Relaxed structures from a DFT study of an adlayer of Cp on Si-terminated Mo3Si(110)

They can include metastable forms and reference structures, such as a clean host or a free molecule. Learned potentials proposed many of the starting structures, and made any amorphous part.

A slab (C35H35Mo72Si36), relaxed in rev-vdW-DF2 with the first 48 atoms held:
178
Lattice="14.6733 0 0 -4.8911 13.8341 0 0 0 25" pbc="T T F"
Si 7.337 0 6
Si 3.261 1.153 6
Si -0.815 2.306 6
Si 9.782 3.459 6
Si 5.706 4.611 6
Si 1.63 5.764 6
Si -2.446 6.917 6
Si 8.152 8.07 6
Si 4.076 9.223 6
Si 0 10.376 6
Si -4.076 11.528 6
Si 6.522 12.681 6
Mo 0.815 0.288 6.865
Mo 9.782 0.865 6.865
Mo 7.337 2.594 6.865
Mo 1.63 3.17 6.865
Mo -0.815 4.9 6.865
Mo 8.152 5.476 6.865
Mo 5.706 7.205 6.865
Mo 0 7.782 6.865
Mo -2.446 9.511 6.865
Mo 6.521 10.087 6.865
Mo 4.076 11.817 6.865
Mo -1.63 12.393 6.865
Mo 5.299 0.576 7.729
Mo 12.635 0.576 7.729
Mo 4.484 2.882 7.729
Mo 11.82 2.882 7.729
Mo 3.668 5.188 7.729
Mo 11.005 5.188 7.729
Mo 2.853 7.493 7.729
Mo 10.19 7.493 7.729
Mo 2.038 9.799 7.729
Mo 9.375 9.799 7.729
Mo 1.223 12.105 7.729
Mo 8.559 12.105 7.729
Mo 8.152 0.288 8.594
Mo 2.446 0.865 8.594
Mo 0 2.594 8.594
Mo 8.967 3.17 8.594
Mo 6.522 4.9 8.594
Mo 0.815 5.476 8.594
Mo -1.63 7.205 8.594
Mo 7.337 7.782 8.594
Mo 4.891 9.511 8.594
Mo -0.815 10.087 8.594
Mo -3.261 11.817 8.594
Mo 5.706 12.393 8.594
Si -0.003 0.02 9.435
Si 10.614 1.148 9.398
Si 6.523 2.305 9.42
Si -1.613 4.599 9.427
Si 8.973 5.761 9.439
Si 4.893 6.939 9.44
Si 0.831 8.067 9.397
Si 11.41 9.225 9.426
Si 3.277 11.514 9.429
Si -0.812 12.67 9.436
Si 2.438 3.481 9.463
Si 7.312 10.392 9.45
Mo 4.14 1.449 10.3
Mo 10.711 3.752 10.305
Mo 4.821 4.328 10.344
Mo 11.336 6.568 10.331
Mo 9.033 8.373 10.312
Mo 0.927 10.663 10.317
Mo 9.681 11.247 10.309
Mo 1.555 13.477 10.325
Mo 12.94 2.002 10.397
Mo 2.529 6.132 10.353
Mo 3.151 8.918 10.402
Mo 7.418 13.045 10.364
Mo 8.59 1.758 11.062
Mo 7.747 4.067 11.088
Mo -0.415 6.346 11.117
Mo -1.191 8.67 11.065
Mo -2.037 10.98 11.108
Mo 4.473 13.265 11.124
Mo 1.228 1.715 11.161
Mo 0.383 4.017 11.165
Mo 6.939 6.345 11.19
Mo 6.116 8.628 11.161
Mo 5.273 10.936 11.165
Mo -2.844 13.274 11.177
Mo 5.762 2.068 11.955
Mo 3.22 3.675 12.041
Mo 10.668 8.981 11.984
Mo 9.756 6.002 12.147
Mo 8.066 10.59 12.06
Mo -0.027 12.915 12.139
Mo 11.202 1.394 12.209
Mo 12.303 4.489 12.207
Mo 4.311 6.597 12.191
Mo 1.429 8.297 12.22
Mo 2.529 11.408 12.204
Mo 9.195 13.554 12.194
Si 9.776 3.456 12.611
Si 1.644 5.683 12.639
Si -0.011 10.358 12.633
Si 7.417 0.191 12.68
Si 13.794 2.369 12.741
Si -2.348 7.095 12.684
Si 4.023 9.271 12.735
Si 10.566 11.447 12.671
Si 6.523 12.61 12.658
Si 8.263 8.062 12.837
Si 3.396 1.153 12.853
Si 5.807 4.549 12.881
C 11.317 5.714 14.144
C 1.534 12.618 14.13
C 11.791 1.208 14.318
H 10.201 5.693 14.278
C 2.025 8.146 14.321
H 0.417 12.591 14.258
H 7.936 2.614 14.356
C 1.997 6.625 14.37
C 6.896 13.514 14.395
C 14.037 0.391 14.543
C 13.261 1.663 14.48
C 12.109 4.554 14.527
C 3.415 6.195 14.515
C 4.26 7.292 14.487
C 3.501 8.579 14.471
C 2.335 11.464 14.515
C 8.322 13.121 14.548
C 7.171 0.024 14.593
H 1.34 2.801 14.555
C 12.086 6.948 14.596
H 6.236 9.819 14.576
H 2.191 0.199 14.734
H 5.32 7.253 14.721
H 0.419 0.361 14.799
C 2.833 1.089 14.785
H 11.642 3.608 14.792
C 6.261 4.085 14.821
H 3.681 5.179 14.795
H 7.14 7.254 14.847
C 7.78 8.146 14.772
H 1.875 10.518 14.787
H 8.632 12.107 14.781
H 6.587 0.844 15.024
H 11.088 1.68 15.019
H 5.444 3.351 14.954
C 7.599 3.455 14.957
H 11.527 7.794 15.007
H 1.328 8.622 15.023
C 7.16 9.467 15.035
C 2.209 2.402 15.077
H 1.279 6.179 15.076
H 6.196 13.072 15.122
C -1.391 5.062 15.23
C 3.502 11.987 15.22
H 13.452 2.334 15.332
C -1.413 6.423 15.294
H 3.712 9.224 15.339
C 3.461 13.348 15.291
H -0.603 4.424 15.634
H 4.297 11.358 15.624
H 9.105 0.162 15.74
H -0.65 7.063 15.737
C 8.94 8.104 15.671
C 3.935 0.988 15.755
H 9.587 7.238 15.788
H 4.572 0.114 15.873
C 8.306 4.085 15.94
C 6.26 5.112 15.899
C 7.922 10.126 15.969
C 2.93 3.018 16.068
H 5.402 5.712 16.186
H 9.325 3.847 16.253
C 9.031 9.287 16.354
H 7.713 11.11 16.386
C 3.994 2.138 16.495
H 2.736 4.008 16.482
C 7.467 5.109 16.532
H 9.798 9.556 17.079
H 4.722 2.366 17.274
H 7.755 5.758 17.358

A slab (C35H35Mo72Si36), relaxed in rev-vdW-DF2 with the first 48 atoms held:
178
Lattice="14.6733 0 0 -4.8911 13.8341 0 0 0 25" pbc="T T F"
Si 7.337 0 6
Si 3.261 1.153 6
Si -0.815 2.306 6
Si 9.782 3.459 6
Si 5.706 4.611 6
Si 1.63 5.764 6
Si -2.446 6.917 6
Si 8.152 8.07 6
Si 4.076 9.223 6
Si 0 10.376 6
Si -4.076 11.528 6
Si 6.522 12.681 6
Mo 0.815 0.288 6.865
Mo 9.782 0.865 6.865
Mo 7.337 2.594 6.865
Mo 1.63 3.17 6.865
Mo -0.815 4.9 6.865
Mo 8.152 5.476 6.865
Mo 5.706 7.205 6.865
Mo 0 7.782 6.865
Mo -2.446 9.511 6.865
Mo 6.521 10.087 6.865
Mo 4.076 11.817 6.865
Mo -1.63 12.393 6.865
Mo 5.299 0.576 7.729
Mo 12.635 0.576 7.729
Mo 4.484 2.882 7.729
Mo 11.82 2.882 7.729
Mo 3.668 5.188 7.729
Mo 11.005 5.188 7.729
Mo 2.853 7.493 7.729
Mo 10.19 7.493 7.729
Mo 2.038 9.799 7.729
Mo 9.375 9.799 7.729
Mo 1.223 12.105 7.729
Mo 8.559 12.105 7.729
Mo 8.152 0.288 8.594
Mo 2.446 0.865 8.594
Mo 0 2.594 8.594
Mo 8.967 3.17 8.594
Mo 6.522 4.9 8.594
Mo 0.815 5.476 8.594
Mo -1.63 7.205 8.594
Mo 7.337 7.782 8.594
Mo 4.891 9.511 8.594
Mo -0.815 10.087 8.594
Mo -3.261 11.817 8.594
Mo 5.706 12.393 8.594
Si -0.003 0.01 9.427
Si 10.585 1.142 9.445
Si 6.54 2.29 9.429
Si 2.444 3.442 9.45
Si 8.98 5.75 9.436
Si 4.895 6.914 9.434
Si 0.812 8.084 9.447
Si -3.253 9.236 9.429
Si 7.334 10.402 9.416
Si 3.264 11.544 9.439
Si -0.812 12.682 9.427
Si -1.616 4.608 9.453
Mo 4.192 1.444 10.334
Mo 12.956 1.95 10.322
Mo 10.691 3.741 10.322
Mo 4.814 4.251 10.305
Mo 2.514 6.089 10.308
Mo 11.361 6.606 10.324
Mo 9.042 8.394 10.303
Mo 3.161 8.934 10.345
Mo 0.886 10.727 10.319
Mo 9.692 11.246 10.318
Mo 7.416 13.038 10.321
Mo 1.531 13.495 10.41
Mo 1.185 1.742 11.149
Mo 0.408 4.059 11.147
Mo 6.96 6.338 11.118
Mo -1.22 8.638 11.122
Mo 6.183 8.627 11.077
Mo 5.307 10.933 11.132
Mo -2.06 10.968 11.145
Mo -2.882 13.248 11.136
Mo 8.566 1.724 11.155
Mo 7.756 4.017 11.161
Mo -0.387 6.367 11.178
Mo 4.496 13.241 11.161
Mo 12.297 4.383 12.044
Mo 9.722 6.043 11.994
Mo 4.155 6.63 11.999
Mo 10.641 8.958 11.991
Mo 8.071 10.609 11.998
Mo 3.144 3.751 12.117
Mo 11.276 1.388 12.181
Mo 5.894 2.142 12.18
Mo 1.578 8.394 12.172
Mo 2.615 11.164 12.196
Mo 9.112 13.61 12.17
Mo -0.173 12.916 12.27
Si 3.244 1.206 12.593
Si -0.023 10.391 12.647
Si 13.739 2.315 12.669
Si 5.636 4.647 12.652
Si 4.278 9.129 12.694
Si 6.609 12.659 12.663
Si 2.491 13.742 12.732
Si 9.846 3.535 12.783
Si 1.694 5.836 12.805
Si 12.219 6.925 12.84
Si 8.216 8.052 12.839
Si 10.577 11.494 12.778
C 2.656 9.632 14.165
C 4.217 0.626 14.306
H 1.778 8.952 14.31
H 9.579 0.859 14.376
H 8.483 13.24 14.351
C 0.322 13.342 14.357
C 6.61 0.144 14.495
C 6.349 1.614 14.515
C 4.994 1.88 14.47
H -2.632 9.606 14.543
C 2.549 11.036 14.519
C 10.204 1.714 14.632
H 2.13 3.06 14.638
C 4.028 9.158 14.614
H 4.53 2.828 14.685
H 0.343 5.04 14.712
C 1.423 5.219 14.736
H 5.911 6.653 14.7
C 9.539 13.182 14.661
H 7.108 2.356 14.752
C 9.724 3.109 14.765
C -2.479 7.345 14.787
C 7.636 8.138 14.756
H 7.076 9.086 14.757
H 1.595 11.473 14.794
C 10.269 11.901 14.791
H 3.327 0.486 14.934
C 2.354 4.091 14.923
H 11.125 7.111 14.943
H 8.692 3.338 15.044
H 9.686 10.997 15.011
C 11.513 1.666 15.1
C 6.87 6.93 15.134
H 4.109 8.162 15.057
C -2.174 8.769 15.069
H 0.068 12.542 15.062
H 12.114 0.766 15.203
C 3.794 11.394 15.188
C 4.631 10.322 15.266
H 2.314 13.617 15.346
C 0.446 0.314 15.381
C 10.809 3.818 15.429
H 0.17 1.366 15.461
C 1.978 6.31 15.517
C 11.88 2.972 15.582
H 1.514 7.287 15.608
C 8.836 8.091 15.624
H 9.618 8.849 15.642
H 4.027 12.391 15.563
C 3.401 4.544 15.718
H 10.771 4.874 15.687
C -1.604 6.6 15.724
H 5.631 10.332 15.698
C -3.28 12.197 15.66
H -1.599 5.517 15.825
H 12.855 3.23 15.997
C 7.592 6.214 16.045
C -1.213 8.838 16.035
H -2.55 11.463 15.999
C -3.318 13.535 16.008
H 4.255 3.971 16.073
C 3.182 5.911 16.059
C 8.812 6.937 16.354
H -0.768 9.748 16.442
H 7.306 5.253 16.477
C -0.877 7.489 16.457
H 2.266 0.206 16.681
H 3.858 6.52 16.658
H 9.575 6.611 17.06
H -0.168 7.239 17.245

A slab (C40H40Mo72Si36), relaxed in rev-vdW-DF2 with the first 48 atoms held:
188
Lattice="14.6733 0 0 -4.8911 13.8341 0 0 0 25" pbc="T T F"
Si 7.337 0 6
Si 3.261 1.153 6
Si -0.815 2.306 6
Si 9.782 3.459 6
Si 5.706 4.611 6
Si 1.63 5.764 6
Si -2.446 6.917 6
Si 8.152 8.07 6
Si 4.076 9.223 6
Si 0 10.376 6
Si -4.076 11.528 6
Si 6.522 12.681 6
Mo 0.815 0.288 6.865
Mo 9.782 0.865 6.865
Mo 7.337 2.594 6.865
Mo 1.63 3.17 6.865
Mo -0.815 4.9 6.865
Mo 8.152 5.476 6.865
Mo 5.706 7.205 6.865
Mo 0 7.782 6.865
Mo -2.446 9.511 6.865
Mo 6.521 10.087 6.865
Mo 4.076 11.817 6.865
Mo -1.63 12.393 6.865
Mo 5.299 0.576 7.729
Mo 12.635 0.576 7.729
Mo 4.484 2.882 7.729
Mo 11.82 2.882 7.729
Mo 3.668 5.188 7.729
Mo 11.005 5.188 7.729
Mo 2.853 7.493 7.729
Mo 10.19 7.493 7.729
Mo 2.038 9.799 7.729
Mo 9.375 9.799 7.729
Mo 1.223 12.105 7.729
Mo 8.559 12.105 7.729
Mo 8.152 0.288 8.594
Mo 2.446 0.865 8.594
Mo 0 2.594 8.594
Mo 8.967 3.17 8.594
Mo 6.522 4.9 8.594
Mo 0.815 5.476 8.594
Mo -1.63 7.205 8.594
Mo 7.337 7.782 8.594
Mo 4.891 9.511 8.594
Mo -0.815 10.087 8.594
Mo -3.261 11.817 8.594
Mo 5.706 12.393 8.594
Si -0.002 0.021 9.433
Si 10.617 1.148 9.395
Si 6.52 2.307 9.419
Si -1.612 4.599 9.426
Si 8.975 5.761 9.438
Si 4.894 6.941 9.438
Si 0.826 8.068 9.404
Si -3.259 9.219 9.43
Si 7.311 10.389 9.444
Si 3.257 11.508 9.435
Si -0.81 12.671 9.438
Si 2.438 3.48 9.463
Mo 4.139 1.452 10.304
Mo 10.712 3.752 10.303
Mo 4.821 4.329 10.344
Mo 2.529 6.13 10.345
Mo 11.343 6.566 10.334
Mo 9.037 8.372 10.312
Mo 9.682 11.243 10.288
Mo 1.553 13.482 10.319
Mo 12.944 2 10.394
Mo 3.148 8.918 10.403
Mo 0.899 10.662 10.377
Mo 7.421 13.042 10.363
Mo 8.59 1.76 11.051
Mo 7.746 4.069 11.085
Mo -0.42 6.346 11.118
Mo -1.186 8.679 11.088
Mo -2.033 10.98 11.09
Mo 4.478 13.266 11.116
Mo 1.228 1.718 11.16
Mo 0.382 4.019 11.165
Mo 6.941 6.346 11.188
Mo 6.125 8.629 11.156
Mo 5.28 10.938 11.155
Mo -2.839 13.277 11.172
Mo 5.765 2.078 11.954
Mo 3.216 3.681 12.043
Mo 10.66 8.988 11.988
Mo 8.084 10.589 12.047
Mo 9.759 5.995 12.145
Mo -0.029 12.903 12.136
Mo 11.203 1.388 12.194
Mo 12.303 4.475 12.207
Mo 4.307 6.601 12.185
Mo 1.431 8.29 12.202
Mo 2.54 11.411 12.174
Mo 9.198 13.553 12.191
Si 9.771 3.446 12.603
Si 1.646 5.694 12.625
Si 10.573 11.469 12.634
Si 7.42 0.2 12.657
Si 13.79 2.364 12.744
Si -2.353 7.091 12.703
Si 4.048 9.273 12.722
Si 6.519 12.602 12.661
Si 8.27 8.064 12.841
Si 3.397 1.151 12.853
Si 5.803 4.554 12.88
Si -0.215 10.315 12.852
C 11.321 5.646 14.13
C 1.574 12.617 14.066
H 0.456 12.576 14.235
C 11.799 1.163 14.306
H 10.205 5.635 14.276
C 1.983 6.692 14.343
C 2.044 8.21 14.309
H -3.015 9.573 14.313
H 7.957 2.643 14.361
C 6.908 13.467 14.404
C 14.051 0.35 14.531
C 13.269 1.621 14.473
H 1.261 2.755 14.54
C 12.101 4.475 14.509
C 3.388 6.226 14.501
C 4.26 7.304 14.473
C 3.529 8.607 14.458
C 2.402 11.476 14.451
C 8.335 13.079 14.549
C 7.186 0.033 14.566
C 12.093 6.871 14.608
H 6.26 9.823 14.587
H 5.316 7.239 14.72
H 1.973 10.518 14.725
H 2.268 0.213 14.796
H 0.437 0.321 14.774
C 2.86 1.141 14.784
H 11.62 3.536 14.773
C 6.261 4.092 14.813
H 3.626 5.206 14.791
H 7.118 7.237 14.826
C 7.771 8.121 14.77
C -0.86 10.106 14.819
H 8.646 12.064 14.78
H 5.455 3.344 14.938
C -2.335 10.215 14.869
H 6.589 0.842 14.997
H 11.098 1.637 15.008
C 7.604 3.477 14.963
H 1.238 6.258 15.027
H 1.379 8.684 15.04
H -0.507 9.074 14.974
C 2.157 2.419 15.06
H 11.52 7.679 15.072
C 7.166 9.444 15.057
H 6.221 13.031 15.146
C -1.405 4.968 15.238
C 3.554 12.013 15.165
H 13.456 2.282 15.335
C -1.42 6.325 15.32
H 3.752 9.246 15.328
C 3.481 13.372 15.26
H 4.357 11.394 15.566
H 9.104 0.194 15.733
C 3.981 1.136 15.741
H -0.631 4.321 15.654
C 8.92 8.04 15.682
H -0.671 6.948 15.809
H 9.554 7.163 15.787
C -2.704 11.188 15.755
H 4.678 0.31 15.855
C 6.23 5.107 15.902
C -0.421 11.064 15.874
C 2.837 3.093 16.041
C 8.287 4.103 15.966
C 7.926 10.069 16.015
H -3.727 11.488 15.987
H 5.36 5.694 16.181
H 0.602 11.191 16.216
H 9.303 3.872 16.293
H 2.572 4.069 16.449
C 9.015 9.202 16.398
H 7.73 11.051 16.446
C -1.511 11.708 16.386
C 3.963 2.292 16.47
C 7.426 5.109 16.555
H 9.776 9.438 17.141
H 4.68 2.58 17.239
H -1.497 12.471 17.163
H 7.694 5.752 17.394

A slab (C40H40Mo72Si36), relaxed in rev-vdW-DF2 with the first 48 atoms held:
188
Lattice="14.6733 0 0 -4.8911 13.8341 0 0 0 25" pbc="T T F"
Si 7.337 0 6
Si 3.261 1.153 6
Si -0.815 2.306 6
Si 9.782 3.459 6
Si 5.706 4.611 6
Si 1.63 5.764 6
Si -2.446 6.917 6
Si 8.152 8.07 6
Si 4.076 9.223 6
Si 0 10.376 6
Si -4.076 11.528 6
Si 6.522 12.681 6
Mo 0.815 0.288 6.865
Mo 9.782 0.865 6.865
Mo 7.337 2.594 6.865
Mo 1.63 3.17 6.865
Mo -0.815 4.9 6.865
Mo 8.152 5.476 6.865
Mo 5.706 7.205 6.865
Mo 0 7.782 6.865
Mo -2.446 9.511 6.865
Mo 6.521 10.087 6.865
Mo 4.076 11.817 6.865
Mo -1.63 12.393 6.865
Mo 5.299 0.576 7.729
Mo 12.635 0.576 7.729
Mo 4.484 2.882 7.729
Mo 11.82 2.882 7.729
Mo 3.668 5.188 7.729
Mo 11.005 5.188 7.729
Mo 2.853 7.493 7.729
Mo 10.19 7.493 7.729
Mo 2.038 9.799 7.729
Mo 9.375 9.799 7.729
Mo 1.223 12.105 7.729
Mo 8.559 12.105 7.729
Mo 8.152 0.288 8.594
Mo 2.446 0.865 8.594
Mo 0 2.594 8.594
Mo 8.967 3.17 8.594
Mo 6.522 4.9 8.594
Mo 0.815 5.476 8.594
Mo -1.63 7.205 8.594
Mo 7.337 7.782 8.594
Mo 4.891 9.511 8.594
Mo -0.815 10.087 8.594
Mo -3.261 11.817 8.594
Mo 5.706 12.393 8.594
Si 0.002 0.02 9.434
Si 10.613 1.153 9.398
Si 6.522 2.305 9.414
Si -1.612 4.598 9.428
Si 8.975 5.763 9.443
Si 4.892 6.942 9.441
Si 0.829 8.065 9.4
Si 11.404 9.22 9.443
Si 3.273 11.516 9.419
Si -0.812 12.675 9.43
Si 2.438 3.483 9.464
Si 7.326 10.387 9.461
Mo 4.139 1.456 10.296
Mo 10.713 3.751 10.302
Mo 4.822 4.335 10.341
Mo 11.344 6.57 10.343
Mo 9.045 8.364 10.321
Mo 0.926 10.668 10.305
Mo 9.708 11.24 10.329
Mo 7.41 13.047 10.334
Mo 1.545 13.476 10.329
Mo 12.938 1.994 10.403
Mo 2.528 6.133 10.355
Mo 3.15 8.924 10.397
Mo 8.585 1.755 11.055
Mo 7.747 4.07 11.084
Mo -0.423 6.346 11.123
Mo -1.197 8.668 11.068
Mo -2.028 10.991 11.09
Mo 4.453 13.262 11.112
Mo 1.219 1.715 11.153
Mo 0.38 4.016 11.163
Mo 6.944 6.348 11.195
Mo 6.12 8.628 11.16
Mo 5.258 10.93 11.157
Mo -2.84 13.276 11.18
Mo 5.769 2.079 11.943
Mo 3.215 3.696 12.037
Mo 10.713 9.014 12.034
Mo 8.095 10.601 12.03
Mo 11.207 1.372 12.222
Mo 12.316 4.448 12.196
Mo 9.766 5.99 12.158
Mo 4.316 6.614 12.188
Mo 1.42 8.308 12.209
Mo 2.507 11.415 12.209
Mo -0.051 12.916 12.152
Mo 9.168 13.525 12.177
Si 9.769 3.436 12.6
Si 1.636 5.695 12.643
Si -0.022 10.361 12.612
Si 6.514 12.599 12.599
Si 7.408 0.194 12.676
Si -2.353 7.087 12.725
Si 4.013 9.277 12.733
Si 3.394 1.187 12.829
Si 13.814 2.335 12.759
Si 8.292 8.085 12.85
Si -4.01 11.526 12.801
Si 5.803 4.556 12.877
C 11.356 5.56 14.139
C 1.483 12.629 14.105
H 0.361 12.609 14.233
C 11.796 1.218 14.325
H 7.911 2.594 14.339
H 10.245 5.561 14.305
C 2.005 8.139 14.315
C 6.791 13.544 14.341
C 2.01 6.613 14.375
H 10.76 9.017 14.39
C 13.983 0.234 14.486
C 13.295 1.568 14.482
H 1.415 3.198 14.469
C 12.131 4.381 14.491
C 3.439 6.218 14.511
C 4.257 7.332 14.493
C 3.472 8.601 14.47
C 2.276 11.478 14.518
C 8.172 13.029 14.491
C 7.11 0.038 14.585
C 12.145 6.766 14.619
C -3.213 9.83 14.626
H 6.193 9.785 14.553
H 2.004 0.609 14.651
C 2.773 1.387 14.721
H 5.317 7.317 14.731
H 8.355 11.99 14.749
H 0.343 0.108 14.799
H 11.645 3.449 14.754
C 6.257 4.087 14.811
H 3.73 5.208 14.782
H 7.122 7.215 14.77
C 7.745 8.124 14.775
H 1.815 10.528 14.78
C -3.668 11.213 14.811
C 7.585 3.434 14.946
H -1.241 8.879 14.941
H 6.513 0.859 14.997
H 11.118 1.708 15.035
C 2.251 2.745 15.002
H 5.431 3.364 14.95
H 1.303 8.602 15.023
C -1.888 9.749 15.013
H 6.02 13.114 14.995
H 1.319 6.157 15.1
C 7.065 9.406 15.085
C -1.353 4.851 15.204
H 11.576 7.523 15.163
H 10.008 11.371 15.233
C -1.354 6.204 15.298
H 3.671 9.257 15.333
C 3.421 12.004 15.256
C 3.377 13.364 15.322
H 13.532 2.178 15.368
C -2.549 11.899 15.434
C -1.487 11.025 15.527
H -0.577 4.192 15.595
C 3.804 1.169 15.749
H 4.201 11.375 15.689
H 9.001 0.181 15.8
H -0.586 6.817 15.77
C 8.826 8.041 15.772
H -2.574 12.909 15.828
H 4.389 0.258 15.856
C 8.298 4.044 15.938
C 6.272 5.11 15.894
H 9.498 7.19 15.872
H -0.509 11.244 15.96
C 2.935 3.261 16.074
C 7.717 10.007 16.132
H 5.426 5.73 16.177
H 9.311 3.785 16.252
C 3.905 2.291 16.527
H 2.772 4.236 16.535
C 7.475 5.078 16.534
C 8.807 9.158 16.56
H 7.455 10.962 16.588
H 4.606 2.444 17.348
H 7.771 5.716 17.366
H 9.5 9.386 17.369

A slab (C40H40Mo72Si36), relaxed in rev-vdW-DF2 with the first 48 atoms held:
188
Lattice="14.6733 0 0 -4.8911 13.8341 0 0 0 25" pbc="T T F"
Si 7.337 0 6
Si 3.261 1.153 6
Si -0.815 2.306 6
Si 9.782 3.459 6
Si 5.706 4.611 6
Si 1.63 5.764 6
Si -2.446 6.917 6
Si 8.152 8.07 6
Si 4.076 9.223 6
Si 0 10.376 6
Si -4.076 11.528 6
Si 6.522 12.681 6
Mo 0.815 0.288 6.865
Mo 9.782 0.865 6.865
Mo 7.337 2.594 6.865
Mo 1.63 3.17 6.865
Mo -0.815 4.9 6.865
Mo 8.152 5.476 6.865
Mo 5.706 7.205 6.865
Mo 0 7.782 6.865
Mo -2.446 9.511 6.865
Mo 6.521 10.087 6.865
Mo 4.076 11.817 6.865
Mo -1.63 12.393 6.865
Mo 5.299 0.576 7.729
Mo 12.635 0.576 7.729
Mo 4.484 2.882 7.729
Mo 11.82 2.882 7.729
Mo 3.668 5.188 7.729
Mo 11.005 5.188 7.729
Mo 2.853 7.493 7.729
Mo 10.19 7.493 7.729
Mo 2.038 9.799 7.729
Mo 9.375 9.799 7.729
Mo 1.223 12.105 7.729
Mo 8.559 12.105 7.729
Mo 8.152 0.288 8.594
Mo 2.446 0.865 8.594
Mo 0 2.594 8.594
Mo 8.967 3.17 8.594
Mo 6.522 4.9 8.594
Mo 0.815 5.476 8.594
Mo -1.63 7.205 8.594
Mo 7.337 7.782 8.594
Mo 4.891 9.511 8.594
Mo -0.815 10.087 8.594
Mo -3.261 11.817 8.594
Mo 5.706 12.393 8.594
Si 0.002 0.02 9.435
Si 10.613 1.153 9.398
Si 6.522 2.305 9.414
Si -1.612 4.597 9.428
Si 8.975 5.763 9.443
Si 4.893 6.942 9.441
Si 0.829 8.065 9.4
Si 11.403 9.22 9.443
Si 3.273 11.516 9.419
Si -0.812 12.674 9.431
Si 2.438 3.483 9.465
Si 7.325 10.387 9.46
Mo 4.139 1.455 10.296
Mo 10.713 3.751 10.301
Mo 4.821 4.335 10.341
Mo 11.344 6.57 10.342
Mo 9.044 8.363 10.32
Mo 0.926 10.668 10.306
Mo 9.707 11.239 10.329
Mo 7.41 13.047 10.334
Mo 1.545 13.476 10.329
Mo 12.939 1.994 10.403
Mo 2.528 6.133 10.353
Mo 3.15 8.923 10.398
Mo 8.585 1.755 11.055
Mo 7.746 4.07 11.084
Mo -0.424 6.346 11.122
Mo -1.196 8.668 11.069
Mo -2.029 10.991 11.09
Mo 4.453 13.262 11.112
Mo 1.219 1.715 11.154
Mo 0.38 4.016 11.163
Mo 6.943 6.347 11.194
Mo 6.119 8.627 11.161
Mo 5.258 10.929 11.157
Mo -2.841 13.275 11.181
Mo 5.769 2.078 11.943
Mo 3.215 3.696 12.037
Mo 10.713 9.012 12.034
Mo 8.095 10.599 12.029
Mo 11.206 1.372 12.22
Mo 12.318 4.447 12.196
Mo 9.767 5.989 12.156
Mo 4.314 6.613 12.189
Mo 1.421 8.307 12.212
Mo 2.508 11.416 12.209
Mo -0.051 12.915 12.153
Mo 9.167 13.524 12.178
Si 9.77 3.437 12.599
Si 1.637 5.696 12.639
Si -0.022 10.361 12.613
Si 6.513 12.599 12.6
Si 7.409 0.195 12.676
Si -2.353 7.086 12.726
Si 4.015 9.277 12.734
Si 3.394 1.186 12.829
Si 13.813 2.335 12.76
Si 8.291 8.083 12.85
Si -4.013 11.524 12.8
Si 5.802 4.555 12.878
C 11.359 5.558 14.141
C 1.483 12.632 14.103
H 0.359 12.612 14.23
C 11.793 1.216 14.323
H 10.248 5.56 14.305
C 2.004 8.147 14.318
C 6.786 13.542 14.342
H 7.937 2.62 14.351
C 2.003 6.622 14.37
H 10.761 9.011 14.387
C 13.978 0.228 14.486
C 13.293 1.563 14.481
H 1.444 3.213 14.49
C 12.136 4.38 14.491
C 3.429 6.219 14.508
C 4.253 7.329 14.494
C 3.474 8.602 14.472
C 2.275 11.481 14.519
C 8.165 13.024 14.494
C 7.108 0.041 14.584
H 1.994 0.615 14.647
C 12.147 6.766 14.621
C -3.216 9.827 14.624
H 6.201 9.768 14.57
C 2.775 1.38 14.722
H 5.311 7.308 14.737
H 0.338 0.099 14.801
H 11.651 3.448 14.754
C 6.25 4.079 14.813
H 3.713 5.208 14.778
H 7.117 7.192 14.761
C 7.744 8.097 14.775
H 1.814 10.531 14.78
C -3.68 11.206 14.811
H 8.346 11.985 14.752
H 5.437 3.339 14.936
H -1.239 8.887 14.941
H 6.511 0.863 14.994
H 11.116 1.708 15.033
C 2.276 2.744 15.016
C 7.589 3.451 14.959
H 1.304 8.611 15.027
C -1.89 9.754 15.014
H 6.013 13.114 14.996
H 1.306 6.165 15.089
C 7.073 9.38 15.098
C -1.349 4.852 15.204
H 11.577 7.521 15.164
H 9.994 11.357 15.229
C -1.352 6.205 15.299
H 3.675 9.257 15.335
C 3.419 12.008 15.258
C 3.375 13.369 15.323
H 13.531 2.173 15.368
C -2.567 11.898 15.439
C -1.499 11.031 15.531
H -0.572 4.193 15.594
C 3.806 1.138 15.743
H 4.198 11.38 15.693
H 4.377 0.217 15.841
H 8.997 0.185 15.804
H -0.585 6.819 15.773
C 8.83 8.001 15.767
H -2.6 12.907 15.834
C 6.231 5.091 15.905
H 9.495 7.144 15.859
C 8.278 4.066 15.965
H -0.523 11.255 15.965
C 2.974 3.241 16.088
C 7.736 9.972 16.142
H 5.371 5.694 16.182
H 9.291 3.824 16.29
C 3.931 2.253 16.529
H 2.83 4.215 16.556
C 7.426 5.077 16.56
C 8.822 9.114 16.56
H 7.483 10.928 16.602
H 4.638 2.389 17.347
H 7.7 5.714 17.401
H 9.522 9.334 17.366
